Relaxed structures from a DFT study of the aqueous cleavage of the Hf-O bond of HfF3-OSi(OH)3 (a cluster model of a silicate of Hf) by H3PO4; 3 further explicit waters

They can include metastable forms and fragments. Learned potentials proposed many of the starting structures.

The reactants' complex (3 F, 12 H, 1 Hf, 11 O, 1 P and 1 Si atoms, singlet), relaxed in B3LYP-D4 in a continuum of water:
29
pbc="F F F"
O 2.044 -1.253 1.202
Si 1.539 -0.769 -0.31
O 0.669 -2.028 -0.875
O 2.816 -0.52 -1.313
O 0.737 0.611 -0.207
Hf -0.714 2.016 -0.261
F -2.33 3.022 -0.868
F 0.367 3.6 0.223
F -1.275 1.778 1.672
O -2.132 -2.875 3.124
P -1.3 -1.816 2.308
O -1.714 -0.439 2.931
O 0.142 -2.198 2.772
O -1.484 -1.861 0.828
O -2.075 0.254 -0.649
O -0.158 2.15 -2.396
O 2.179 1.369 -3.256
H 2.583 -0.634 1.722
H -0.163 -2.188 -0.375
H 3.414 -1.251 -1.533
H 2.511 0.705 -2.609
H -1.526 0.391 2.404
H 0.898 -1.852 2.203
H -1.924 -0.565 -0.097
H -3.034 0.398 -0.694
H 0.75 1.866 -2.745
H -0.539 2.794 -3.013
H 2.82 2.095 -3.227
H -3.1 -2.799 3.039

The products' complex (3 F, 12 H, 1 Hf, 11 O, 1 P and 1 Si atoms, singlet), relaxed in B3LYP-D4 in a continuum of water:
29
pbc="F F F"
O 0.202 -2.894 1.275
Si -0.654 -3.419 0
O -2.157 -2.819 -0.153
O 0.265 -3.025 -1.326
O -0.905 -5.025 0.143
Hf -1.657 1.438 -0.491
F -2.512 -0.292 -1.008
F -2.028 2.303 -2.223
F -3.218 2.154 0.49
O 1.269 -0.434 1.017
P 1.525 0.094 -0.372
O 2.731 1.093 -0.453
O 2.012 -1.034 -1.353
O 0.268 0.77 -0.948
O -1.171 0.47 1.483
O -0.598 3.232 0.245
O 2.056 3.504 0.391
H 0.628 -1.999 1.23
H -2.282 -1.892 -0.452
H -0.107 -3.166 -2.211
H 2.361 3.706 1.292
H 2.528 2.019 -0.121
H 1.399 -1.827 -1.382
H -0.241 0.101 1.509
H -1.329 0.944 2.314
H -1.029 4.013 0.627
H 0.391 3.357 0.299
H 2.4 4.223 -0.166
H -0.149 -5.596 0.344

An intermediate (3 F, 12 H, 1 Hf, 11 O, 1 P and 1 Si atoms, singlet), relaxed in B3LYP-D4 in a continuum of water:
29
pbc="F F F"
O -0.193 -2.984 3.071
Si -0.39 -1.873 1.885
O -0.315 -2.767 0.488
O -1.877 -1.154 2.003
O 0.687 -0.7 1.852
Hf 1.805 0.67 0.821
F 2.689 1.498 2.394
F 3.311 -0.556 0.425
F 2.516 2.064 -0.485
O -1.566 0.535 -1.905
P -0.256 -0.308 -1.987
O 0.357 -0.04 -3.383
O -0.613 -1.83 -1.971
O 0.682 0.023 -0.865
O 0.121 2.127 1.187
O -2.244 1.081 0.529
O 2.086 1.817 -3.186
H -0.287 -2.715 3.997
H -0.577 -3.7 0.528
H -2.661 -1.721 2.075
H -1.899 0.736 -0.963
H 1.049 0.736 -3.37
H -0.53 -2.244 -1.055
H 0.21 3.052 0.907
H -0.804 1.833 0.952
H -3.083 1.538 0.699
H -2.236 0.264 1.092
H 1.775 2.675 -3.515
H 2.243 1.945 -2.221

An intermediate (3 F, 12 H, 1 Hf, 11 O, 1 P and 1 Si atoms, singlet), relaxed in B3LYP-D4 in a continuum of water:
29
pbc="F F F"
O 0.829 2.405 1.565
Si 1.445 1.59 0.291
O 2.899 2.24 -0.075
O 0.52 1.841 -1.079
O 1.445 0.005 0.533
Hf 0.797 -1.856 0.989
F -0.437 -3.408 0.829
F 2.475 -2.738 1.466
F 0.337 -1.475 2.887
O -1.894 -1.174 -1.74
P -2.391 -0.291 -0.552
O -1.386 -0.645 0.642
O -2.115 1.224 -0.886
O -3.807 -0.521 -0.222
O 1.222 -2.291 -1.169
O 0.374 -0.348 -2.749
O -1.183 0.859 2.721
H 0.094 1.966 2.052
H 3.56 2.34 0.626
H 0.566 2.716 -1.5
H -1.046 -0.871 -2.198
H -1.459 -0.022 1.447
H -1.156 1.482 -0.985
H 1.016 -1.582 -1.841
H 0.936 -3.137 -1.55
H 0.52 0.525 -2.316
H 0.525 -0.234 -3.7
H -0.741 0.203 3.293
H -1.946 1.192 3.22

An intermediate (3 F, 12 H, 1 Hf, 11 O, 1 P and 1 Si atoms, singlet), relaxed in B3LYP-D4 in a continuum of water:
29
pbc="F F F"
O 1.27 3.531 0.197
Si 1.472 2.088 0.913
O 2.619 1.14 0.22
O 1.899 2.301 2.464
O 0.087 1.197 0.739
Hf -1.421 1.054 -0.965
F -0.173 2.364 -1.81
F -2.449 2.461 -0.022
F -2.626 0.945 -2.516
O 2.171 -0.945 -1.397
P 0.768 -1.663 -1.345
O -0.327 -0.617 -1.565
O 0.579 -2.511 -0.128
O 0.811 -2.63 -2.601
O -2.063 -2.849 0.48
O 0.223 -0.938 2.085
O -2.539 -0.324 0.305
H 0.888 -2.19 -3.466
H 3.551 1.41 0.216
H 1.422 2.938 3.018
H 2.312 -0.172 -0.781
H -1.107 -2.874 0.228
H -3.106 -0.048 1.042
H 0.82 3.503 -0.67
H -2.524 -3.371 -0.196
H -0.617 -1.188 2.502
H 0.072 0.326 1.316
H 0.372 -1.605 1.369
H -2.385 -1.331 0.369

A reactant or product on its own (3 F, 2 H, 1 Hf, 4 O and 1 P atoms, singlet), relaxed in B3LYP-D4 in a continuum of water:
11
pbc="F F F"
O 0.466 -0.043 2.413
P -0.174 -0.644 1.232
O 0.534 -2.019 0.873
O -1.698 -0.956 1.546
O -0.173 0.199 -0.07
Hf 0.58 1.496 -1.382
F -0.809 1.993 -2.637
F 2.018 0.657 -2.368
F 1.256 3.062 -0.465
H 0.23 -2.454 0.056
H -2.23 -1.291 0.802
